Relaxed structures from a DFT study of interstitial H in a stack of monoclinic HfO2(010) between Mo(110) electrodes

They can include metastable forms and reference structures, such as a clean host or a free molecule. Learned potentials proposed many of the starting structures, and made any amorphous part.

A periodic cell (HHf56Mo75O112), relaxed in r2SCAN:
244
Lattice="10.59 0 0 -1.6816 10.0883 0 0.6864 0.2743 29.7696" pbc="T T T"
Mo 1.231 3.602 0.019
Mo 6.811 7.623 0.016
Mo 9.136 2.904 0.06
Mo 1.403 6.317 0.108
Mo 1.704 8.905 0.055
Mo 9.001 0.209 0.162
Mo 6.683 5.017 0.16
Mo 4.959 0.588 2.135
Mo 2.733 5.298 2.148
Mo 3.019 7.989 2.148
Mo 7.612 1.238 2.168
Mo -0.201 1.923 2.233
Mo 2.462 2.602 2.194
Mo 5.166 3.27 2.154
Mo 7.918 3.962 2.183
Mo -0.029 4.605 2.199
Mo 5.401 5.945 2.181
Mo 8.16 6.682 2.202
Mo 0.259 7.271 2.193
Mo 5.703 8.653 2.168
Mo 8.442 9.343 2.203
Mo 0.546 9.999 2.177
Mo 8.867 0.241 4.413
Mo 0.994 0.915 4.396
Mo 3.705 1.595 4.37
Mo 6.417 2.27 4.373
Mo 9.115 2.935 4.407
Mo 1.248 3.606 4.389
Mo 3.957 4.284 4.372
Mo 6.663 4.963 4.401
Mo 9.382 5.619 4.422
Mo 1.494 6.279 4.378
Mo 4.218 6.971 4.38
Mo 6.935 7.639 4.382
Mo -0.951 8.317 4.429
Mo 1.768 8.982 4.36
Mo 4.471 9.66 4.393
Mo 2.963 7.951 6.533
Mo 4.944 0.553 6.574
Mo 7.652 1.257 6.583
Mo 10.354 1.91 6.628
Mo 2.524 2.612 6.572
Mo 5.196 3.275 6.594
Mo 7.902 3.95 6.629
Mo 0.016 4.62 6.615
Mo 2.716 5.284 6.573
Mo 5.46 5.976 6.61
Mo 0.287 7.322 6.604
Mo 5.688 8.646 6.637
Mo 8.402 9.314 6.637
Mo 0.55 10.017 6.6
Mo 8.127 6.629 6.683
Mo 1.094 0.918 8.684
Mo 6.363 2.24 8.679
Mo 9.158 2.863 8.739
Mo 4.032 7.021 8.65
Mo 1.779 8.969 8.691
Mo 8.77 0.2 8.809
Mo 3.798 1.658 8.846
Mo 1.389 3.542 8.752
Mo 3.929 4.332 8.813
Mo 9.501 5.604 8.756
Mo -0.942 8.323 8.808
Mo 4.539 9.704 8.777
Mo 6.476 5.03 8.874
Mo 1.415 6.179 8.919
Mo 7.027 7.63 8.918
O 3.486 8.557 10.281
O 6.823 3.48 10.37
O 9.435 4.206 10.382
O 0.469 9.164 10.39
O 9.036 1.48 10.54
O 6.732 6.257 10.678
O 3.578 1.438 10.851
O 1.473 6.454 10.978
Hf 5.056 7.413 11.229
Hf 0.037 2.636 11.277
Hf 5.235 2.544 11.385
Hf -0.292 7.401 11.368
Hf 2.683 4.921 11.578
Hf 7.918 4.757 11.702
Hf 2.12 9.714 11.703
Hf 7.451 9.897 11.763
O 5.541 0.745 12.295
O 0.271 0.823 12.268
O 4.44 5.862 12.317
O 9.652 5.847 12.438
O 1.356 3.536 12.62
O 6.034 8.525 12.674
O 3.989 3.462 12.821
O 8.662 8.469 12.795
O 9.286 3.4 12.862
O 6.613 3.473 12.852
O 0.74 8.459 12.858
O 3.355 8.427 12.959
O 8.138 0.831 13.233
O 2.887 0.769 13.291
O 7.152 5.88 13.285
O 1.981 5.808 13.418
Hf -0.564 9.851 13.85
Hf 0.151 4.859 13.875
Hf 5.4 4.876 13.876
Hf 4.696 9.832 13.862
Hf 2.756 2.536 14.253
Hf 8.039 2.579 14.31
Hf 7.294 7.618 14.299
Hf 2.01 7.592 14.352
O 0.982 1.544 14.878
O 6.285 1.513 14.934
O 0.14 6.603 14.945
O 5.411 6.639 14.927
O 8.694 9.015 15.332
O 1.538 3.93 15.411
O 4.177 3.969 15.355
O 9.485 3.981 15.365
O 3.404 9.012 15.428
O 6.06 9.003 15.409
O 6.817 3.977 15.467
O 0.738 9.011 15.475
O 8.948 1.558 15.847
O 3.641 1.571 15.853
O 8.117 6.592 15.858
O 2.765 6.595 16
Hf 0.131 2.586 16.445
Hf 5.439 2.565 16.467
Hf -0.689 7.633 16.476
Hf 4.6 7.615 16.512
Hf 2.883 4.757 16.823
Hf 8.144 4.827 16.897
Hf 2.023 9.891 16.899
Hf 7.312 9.883 16.882
O 10.769 0.835 17.511
O 4.644 5.832 17.528
O 9.974 5.87 17.545
O 5.466 0.837 17.551
O 1.421 3.511 17.933
O 5.881 8.494 17.944
O 4.074 3.432 18.038
O 6.727 3.435 17.955
O 9.368 3.443 18.028
O 0.599 8.486 17.982
O 8.527 8.5 18.014
O 3.235 8.51 18.088
O 8.11 0.818 18.434
O 7.291 5.868 18.443
O 2.818 0.822 18.453
O 2.136 5.835 18.604
Hf 0.148 4.823 19.104
Hf 5.527 4.83 19.07
Hf -0.662 9.904 19.057
Hf 4.664 9.892 19.08
H 2.643 5.524 19.377
Hf 2.786 2.571 19.512
Hf 8.079 2.572 19.501
Hf 7.237 7.626 19.499
Hf 1.916 7.787 19.569
O 1.001 1.58 20.099
O 6.31 1.55 20.15
O 0.191 6.622 20.123
O 5.466 6.595 20.131
O 4.204 4 20.541
O 9.492 3.981 20.525
O 8.651 9.015 20.511
O 1.569 4.006 20.614
O 6.861 3.974 20.628
O 3.347 9.05 20.58
O 5.999 9.009 20.634
O 0.695 9.072 20.656
O 8.971 1.547 21.012
O 2.821 6.592 21.013
O 8.108 6.589 21.028
O 3.647 1.583 21.065
Hf 0.146 2.597 21.675
Hf 5.441 2.607 21.676
Hf -0.733 7.636 21.673
Hf 4.583 7.617 21.689
Hf 8.134 4.843 22.117
Hf 2.865 4.853 22.15
Hf 1.997 9.915 22.148
Hf 7.285 9.885 22.085
O 10.769 0.818 22.675
O 5.452 0.858 22.743
O 4.639 5.869 22.742
O 9.921 5.861 22.69
O 9.381 3.423 23.135
O 1.468 3.483 23.126
O 6.744 3.45 23.136
O 0.543 8.527 23.146
O 3.191 8.501 23.232
O 5.829 8.494 23.167
O 8.48 8.48 23.169
O 4.106 3.468 23.258
O 8.1 0.796 23.612
O 2.882 0.804 23.71
O 2.017 5.907 23.677
O 7.284 5.882 23.676
Hf 5.533 4.831 24.321
Hf 0.209 4.881 24.25
Hf -0.712 9.91 24.266
Hf 4.593 9.904 24.281
Hf 2.853 2.585 24.717
Hf 8.163 2.558 24.677
Hf 1.849 7.671 24.727
Hf 7.18 7.664 24.703
O 1.073 1.62 25.168
O 0.09 6.652 25.241
O 6.411 1.506 25.366
O 5.403 6.599 25.354
O 9.508 4.017 25.567
O 8.517 9.077 25.64
O 6.922 3.896 25.792
O 4.29 4.04 25.827
O 3.227 9.072 25.767
O 1.608 3.953 25.891
O 0.556 8.993 25.871
O 5.87 8.993 25.886
O 9.244 1.499 26.091
O 3.871 1.68 26.252
O 2.686 6.662 26.329
O 7.988 6.695 26.307
Hf 4.438 7.676 26.821
Hf 0.345 2.572 26.91
Hf 9.73 7.698 26.887
Hf 5.682 2.555 27.023
Hf 8.282 4.844 27.176
Hf 2.955 4.862 27.221
Hf 6.993 10.066 27.231
Hf 1.556 10.141 27.255
O 1.502 1.032 27.604
O 10.042 5.835 27.621
O 7.22 1.341 27.915
O 9.339 3.274 27.92
O 4.542 5.997 28.048
O 6.634 4.109 28.301
O 8.521 9.061 28.297
O 4.969 0.374 28.373
Mo 1.714 1.288 29.641
Mo 10.072 6.02 29.619
Mo 5.049 9.994 29.557
Mo 4.591 4.487 29.655
Mo 4.997 7.299 29.711
Mo -0.271 8.578 29.697
Mo 4.345 1.889 29.766
Mo 7.184 2.499 29.761

A periodic cell (HHf56Mo75O112), relaxed in r2SCAN:
244
Lattice="10.59 0 0 -1.6816 10.0883 0 0.6864 0.2743 29.7696" pbc="T T T"
Mo 1.231 3.604 0.016
Mo 6.81 7.625 0.017
Mo 9.136 2.905 0.06
Mo 1.401 6.321 0.108
Mo 1.703 8.907 0.056
Mo 9 0.211 0.164
Mo 6.682 5.018 0.157
Mo 4.958 0.59 2.135
Mo 2.73 5.3 2.149
Mo 3.017 7.992 2.148
Mo 7.611 1.241 2.168
Mo -0.202 1.925 2.233
Mo 2.46 2.604 2.195
Mo 5.164 3.273 2.154
Mo 7.915 3.965 2.183
Mo -0.032 4.607 2.199
Mo 5.4 5.947 2.181
Mo 8.157 6.684 2.203
Mo 0.257 7.273 2.193
Mo 5.701 8.655 2.168
Mo 8.441 9.344 2.205
Mo 0.544 10.001 2.178
Mo 8.865 0.243 4.413
Mo 0.993 0.917 4.396
Mo 3.703 1.598 4.37
Mo 6.415 2.272 4.373
Mo 9.113 2.937 4.407
Mo 1.246 3.608 4.389
Mo 3.955 4.285 4.372
Mo 6.662 4.965 4.402
Mo 9.38 5.621 4.423
Mo 1.492 6.281 4.378
Mo 4.217 6.973 4.38
Mo 6.933 7.641 4.383
Mo -0.953 8.319 4.429
Mo 1.766 8.985 4.36
Mo 4.469 9.662 4.393
Mo 2.962 7.953 6.532
Mo 4.942 0.555 6.575
Mo 7.651 1.26 6.583
Mo 10.353 1.913 6.628
Mo 2.522 2.614 6.572
Mo 5.195 3.277 6.594
Mo 7.9 3.952 6.63
Mo 0.015 4.622 6.615
Mo 2.714 5.286 6.573
Mo 5.459 5.978 6.61
Mo 0.285 7.324 6.604
Mo 5.687 8.648 6.637
Mo 8.401 9.316 6.638
Mo 0.548 10.019 6.601
Mo 8.125 6.631 6.684
Mo 4.03 7.024 8.65
Mo 1.095 0.919 8.685
Mo 6.361 2.242 8.679
Mo 9.158 2.865 8.74
Mo 1.78 8.97 8.693
Mo 8.769 0.202 8.807
Mo 3.797 1.66 8.843
Mo 1.387 3.543 8.754
Mo 3.927 4.336 8.812
Mo 9.498 5.605 8.757
Mo -0.945 8.323 8.809
Mo 4.538 9.706 8.777
Mo 6.471 5.033 8.876
Mo 1.414 6.18 8.917
Mo 7.025 7.632 8.919
O 3.483 8.558 10.277
O 6.819 3.481 10.371
O 9.433 4.208 10.382
O 0.462 9.166 10.385
O 9.039 1.48 10.539
O 6.729 6.259 10.678
O 3.572 1.444 10.849
O 1.472 6.456 10.972
Hf 5.047 7.407 11.232
Hf 0.037 2.636 11.28
Hf 5.229 2.548 11.385
Hf -0.293 7.399 11.371
Hf 2.676 4.919 11.584
Hf 7.915 4.757 11.704
Hf 2.111 9.724 11.704
Hf 7.456 9.893 11.76
O 5.539 0.744 12.287
O 0.271 0.823 12.267
O 4.434 5.86 12.326
O 9.653 5.847 12.445
O 1.353 3.531 12.63
O 6.036 8.52 12.67
O 3.983 3.461 12.823
O 8.666 8.469 12.794
O 9.283 3.398 12.86
O 6.61 3.466 12.852
O 3.358 8.424 12.948
O 0.738 8.465 12.851
O 8.142 0.827 13.228
O 2.886 0.781 13.293
O 7.151 5.873 13.281
O 1.963 5.809 13.4
Hf 4.7 9.828 13.847
Hf 0.151 4.85 13.882
Hf 5.392 4.859 13.889
Hf -0.556 9.859 13.851
Hf 2.755 2.555 14.279
Hf 8.04 2.579 14.308
Hf 2.014 7.592 14.342
Hf 7.3 7.61 14.292
O 0.982 1.548 14.883
O 6.286 1.501 14.92
O 5.438 6.623 14.935
O 0.155 6.589 14.961
O 8.699 9.01 15.335
O 1.528 3.943 15.442
O 4.173 3.959 15.364
O 9.475 3.971 15.365
O 3.412 9.017 15.422
O 6.061 8.996 15.41
O 6.809 3.967 15.463
O 0.747 9.003 15.464
O 3.641 1.543 15.849
O 8.941 1.547 15.848
O 8.113 6.587 15.848
O 2.832 6.583 15.925
Hf 5.419 2.539 16.43
Hf 0.131 2.579 16.453
Hf -0.687 7.624 16.467
Hf 4.603 7.617 16.478
Hf 2.832 4.816 16.92
Hf 8.14 4.83 16.901
Hf 2.021 9.866 16.912
Hf 7.316 9.884 16.878
O 10.768 0.816 17.511
O 5.463 0.817 17.553
O 4.613 5.857 17.603
O 9.896 5.869 17.551
O 6.73 3.384 17.938
O 1.425 3.44 17.95
O 4.084 3.411 18.028
O 9.37 3.432 18.023
O 0.588 8.487 17.962
O 5.877 8.469 17.962
O 8.528 8.485 18.016
O 3.245 8.469 18.087
O 8.118 0.792 18.449
O 7.234 5.846 18.449
O 2.823 0.818 18.454
O 1.964 5.865 18.466
Hf 5.519 4.671 19.027
Hf 0.194 4.838 19.071
Hf -0.636 9.892 19.06
Hf 4.649 9.89 19.084
H 4.761 6.908 19.25
Hf 2.771 2.572 19.514
Hf 8.107 2.559 19.503
Hf 1.902 7.627 19.526
Hf 7.281 7.644 19.463
O 5.303 6.62 20.007
O 1.01 1.554 20.116
O 0.132 6.6 20.131
O 6.316 1.545 20.151
O 4.216 3.962 20.54
O 9.496 3.967 20.526
O 8.65 9.007 20.506
O 1.566 3.98 20.63
O 6.851 3.973 20.608
O 0.693 9.022 20.639
O 3.352 9.031 20.57
O 6 8.939 20.653
O 8.971 1.528 21.012
O 8.03 6.589 21.032
O 3.643 1.565 21.067
O 2.793 6.609 21.072
Hf 0.148 2.597 21.67
Hf 5.44 2.582 21.689
Hf 9.848 7.639 21.676
Hf 4.519 7.678 21.791
Hf 2.865 4.848 22.116
Hf 8.136 4.835 22.106
Hf 1.976 9.892 22.108
Hf 7.281 9.876 22.094
O 5.451 0.831 22.738
O 10.761 0.808 22.678
O 4.684 5.865 22.684
O 9.91 5.859 22.683
O 6.753 3.444 23.123
O 9.387 3.419 23.138
O 1.471 3.476 23.126
O 0.536 8.516 23.142
O 3.187 8.49 23.235
O 5.817 8.507 23.204
O 8.468 8.47 23.168
O 4.115 3.473 23.254
O 8.098 0.8 23.614
O 2.883 0.792 23.693
O 2.033 5.893 23.682
O 7.296 5.873 23.686
Hf 0.214 4.874 24.24
Hf 5.541 4.829 24.315
Hf -0.71 9.908 24.264
Hf 4.588 9.924 24.308
Hf 2.857 2.576 24.704
Hf 8.175 2.562 24.678
Hf 1.837 7.653 24.736
Hf 7.181 7.655 24.712
O 1.08 1.613 25.167
O 0.086 6.645 25.236
O 5.391 6.599 25.34
O 6.413 1.521 25.371
O 9.52 4.016 25.567
O 8.516 9.074 25.638
O 6.929 3.905 25.782
O 4.301 4.037 25.826
O 3.222 9.069 25.766
O 1.617 3.947 25.885
O 0.555 8.986 25.874
O 5.866 8.992 25.901
O 9.248 1.498 26.09
O 3.872 1.677 26.246
O 2.68 6.659 26.338
O 7.982 6.697 26.321
Hf 4.435 7.673 26.826
Hf 0.355 2.571 26.909
Hf 9.726 7.702 26.895
Hf 5.681 2.568 27.029
Hf 8.293 4.841 27.174
Hf 2.96 4.853 27.218
Hf 6.994 10.07 27.236
Hf 1.557 10.141 27.254
O 1.501 1.026 27.604
O 10.047 5.839 27.621
O 7.22 1.345 27.915
O 9.35 3.273 27.918
O 4.547 5.994 28.046
O 6.646 4.108 28.293
O 8.521 9.061 28.297
O 4.969 0.374 28.372
Mo 1.715 1.29 29.641
Mo 10.068 6.021 29.622
Mo 5.048 9.999 29.559
Mo 4.58 4.492 29.661
Mo 4.995 7.3 29.711
Mo -0.273 8.581 29.7
Mo 4.344 1.892 29.763
Mo 7.18 2.503 29.762

A periodic cell (HHf56Mo75O112), relaxed in r2SCAN:
244
Lattice="10.59 0 0 -1.6816 10.0883 0 0.6864 0.2743 29.7696" pbc="T T T"
Mo 3.666 1.609 0
Mo 1.245 3.591 0.034
Mo 6.811 7.623 0.02
Mo 9.146 2.9 0.063
Mo 1.399 6.317 0.114
Mo 1.689 8.901 0.067
Mo 9.005 0.208 0.166
Mo 6.684 5.013 0.16
Mo 4.96 0.589 2.133
Mo 2.739 5.296 2.148
Mo 7.614 1.239 2.167
Mo -0.199 1.921 2.238
Mo 2.464 2.598 2.193
Mo 5.17 3.267 2.151
Mo 7.918 3.962 2.183
Mo -0.027 4.605 2.202
Mo 5.404 5.943 2.181
Mo 8.162 6.682 2.206
Mo 0.256 7.266 2.199
Mo 3.021 7.986 2.153
Mo 5.704 8.653 2.168
Mo 8.446 9.344 2.202
Mo 0.546 9.994 2.177
Mo 8.867 0.245 4.413
Mo 0.993 0.916 4.399
Mo 3.706 1.596 4.37
Mo 6.417 2.273 4.372
Mo 9.117 2.939 4.409
Mo 1.249 3.61 4.392
Mo 3.955 4.285 4.368
Mo 6.666 4.966 4.402
Mo 9.38 5.62 4.428
Mo 1.496 6.281 4.379
Mo 4.219 6.974 4.379
Mo 6.939 7.643 4.38
Mo -0.95 8.319 4.436
Mo 1.768 8.985 4.359
Mo 4.473 9.663 4.394
Mo 2.965 7.956 6.533
Mo 4.94 0.557 6.574
Mo 7.655 1.268 6.581
Mo 10.353 1.915 6.628
Mo 2.518 2.617 6.57
Mo 5.197 3.281 6.588
Mo 7.904 3.957 6.639
Mo 0.019 4.627 6.618
Mo 2.717 5.29 6.571
Mo 5.462 5.983 6.606
Mo 0.289 7.328 6.605
Mo 5.69 8.655 6.633
Mo 8.401 9.319 6.642
Mo 0.55 10.024 6.61
Mo 8.121 6.631 6.696
Mo 4.035 7.036 8.646
Mo 1.102 0.921 8.688
Mo 6.359 2.254 8.675
Mo 9.17 2.868 8.745
Mo 1.777 8.957 8.697
Mo 8.77 0.203 8.801
Mo 3.799 1.679 8.844
Mo 1.375 3.552 8.751
Mo 3.923 4.351 8.787
Mo 9.502 5.626 8.762
Mo -0.935 8.321 8.813
Mo 4.545 9.716 8.767
Mo 6.421 5.044 8.904
Mo 1.412 6.178 8.938
Mo 7.018 7.639 8.931
O 3.476 8.569 10.239
O 6.816 3.494 10.363
O 9.413 4.228 10.363
O 0.463 9.168 10.379
O 9.067 1.48 10.511
O 6.716 6.28 10.672
O 3.582 1.438 10.828
O 1.47 6.473 10.971
Hf 0.014 2.661 11.338
Hf 5.003 7.439 11.281
Hf 5.237 2.545 11.408
Hf -0.306 7.416 11.424
Hf 2.657 4.926 11.631
Hf 7.911 4.76 11.738
Hf 2.098 9.742 11.754
Hf 7.472 9.908 11.775
O 5.547 0.744 12.273
O 0.28 0.848 12.274
O 4.43 5.843 12.289
O 9.669 5.839 12.452
O 1.345 3.549 12.64
O 6.057 8.539 12.637
O 9.268 3.402 12.849
O 3.97 3.463 12.8
O 6.602 3.475 12.843
O 8.691 8.481 12.772
O 3.383 8.412 12.904
O 0.751 8.468 12.86
O 8.159 0.841 13.211
O 2.897 0.789 13.287
O 7.166 5.878 13.273
O 1.969 5.822 13.399
Hf 0.169 4.862 13.949
Hf 5.391 4.865 13.919
Hf 4.717 9.837 13.868
Hf -0.537 9.872 13.892
Hf 2.772 2.578 14.337
Hf 8.042 2.579 14.339
Hf 7.306 7.617 14.299
Hf 2.037 7.599 14.385
O 5.422 6.693 14.823
O 6.309 1.503 14.904
O 1 1.554 14.899
O 0.171 6.598 14.99
O 4.175 3.947 15.341
O 8.711 9.014 15.328
O 6.8 3.981 15.44
O 9.466 3.984 15.368
O 3.414 9.028 15.378
O 6.077 9.018 15.392
O 1.533 3.946 15.469
O 0.756 9.008 15.462
O 3.663 1.528 15.825
O 8.963 1.557 15.837
O 8.077 6.6 15.841
O 2.877 6.587 15.906
Hf 0.137 2.609 16.479
Hf 5.435 2.563 16.474
Hf -0.709 7.634 16.507
Hf 4.627 7.628 16.467
Hf 8.079 4.843 16.938
Hf 2.02 9.889 16.931
Hf 7.315 9.897 16.906
Hf 2.919 4.878 17.071
O 4.797 5.803 17.354
O 5.493 0.79 17.518
O 10.764 0.843 17.52
O 9.78 5.897 17.581
O 5.881 8.497 17.937
O 4.15 3.247 17.979
O 6.728 3.428 17.952
O 9.369 3.446 18.012
O 1.439 3.48 17.993
O 0.553 8.538 17.964
O 8.507 8.506 18.021
O 3.235 8.47 18.053
O 1.704 6.056 18.24
O 8.107 0.821 18.434
O 2.822 0.839 18.455
O 7.219 5.864 18.466
Hf 0.165 4.866 19.045
H 3.436 5.047 18.98
Hf 5.381 4.829 19.075
Hf -0.646 9.913 19.069
Hf 4.649 9.867 19.07
Hf 2.802 2.623 19.505
Hf 8.06 2.592 19.485
Hf 1.893 7.629 19.503
Hf 7.21 7.607 19.489
O 6.315 1.523 20.148
O 1.026 1.575 20.122
O 5.405 6.604 20.116
O 0.141 6.594 20.16
O 9.475 3.983 20.523
O 8.641 9.015 20.52
O 1.552 4.013 20.632
O 6.838 3.961 20.629
O 0.69 9.018 20.634
O 3.346 9.018 20.563
O 5.991 8.998 20.639
O 4.232 3.896 20.659
O 8.966 1.547 21.005
O 2.785 6.58 21.042
O 8.071 6.594 21.046
O 3.648 1.535 21.06
Hf 0.14 2.606 21.636
Hf 5.458 2.557 21.672
Hf 4.554 7.612 21.672
Hf 9.842 7.636 21.656
Hf 2.863 4.834 22.114
Hf 8.125 4.828 22.079
Hf 1.986 9.874 22.088
Hf 7.281 9.885 22.058
O 10.755 0.82 22.675
O 4.632 5.857 22.742
O 9.9 5.861 22.7
O 5.441 0.814 22.752
O 6.748 3.432 23.146
O 9.379 3.423 23.14
O 1.464 3.464 23.137
O 0.528 8.506 23.149
O 3.177 8.476 23.245
O 5.815 8.48 23.178
O 8.464 8.482 23.181
O 4.111 3.451 23.299
O 8.09 0.782 23.612
O 2.866 0.775 23.699
O 2.006 5.881 23.696
O 7.272 5.867 23.68
Hf 0.196 4.872 24.215
Hf -0.726 9.901 24.233
Hf 5.522 4.823 24.289
Hf 4.581 9.883 24.262
Hf 8.162 2.549 24.642
Hf 2.835 2.554 24.679
Hf 1.834 7.656 24.7
Hf 7.168 7.652 24.675
O 1.056 1.598 25.17
O 0.072 6.638 25.249
O 6.413 1.489 25.371
O 5.387 6.588 25.357
O 9.529 3.989 25.579
O 8.507 9.062 25.651
O 6.935 3.879 25.787
O 3.215 9.058 25.782
O 1.619 3.923 25.915
O 4.322 4.033 25.867
O 0.549 8.98 25.879
O 5.864 8.979 25.9
O 9.238 1.487 26.096
O 3.881 1.672 26.246
O 2.676 6.652 26.34
O 7.98 6.68 26.311
Hf 4.436 7.659 26.801
Hf 0.332 2.556 26.885
Hf 9.723 7.681 26.855
Hf 5.693 2.56 26.974
Hf 8.291 4.824 27.147
Hf 2.963 4.855 27.191
Hf 7.002 10.047 27.207
Hf 1.57 10.137 27.22
O 1.516 1.032 27.607
O 10.038 5.825 27.632
O 7.212 1.314 27.923
O 9.335 3.255 27.937
O 4.535 5.997 28.065
O 6.651 4.106 28.297
O 8.525 9.067 28.312
O 4.962 0.337 28.39
Mo 1.72 1.291 29.635
Mo 10.07 6.017 29.617
Mo 5.045 9.988 29.56
Mo 7.191 2.494 29.749
Mo 4.585 4.486 29.663
Mo 4.999 7.299 29.712
Mo -0.276 8.577 29.7
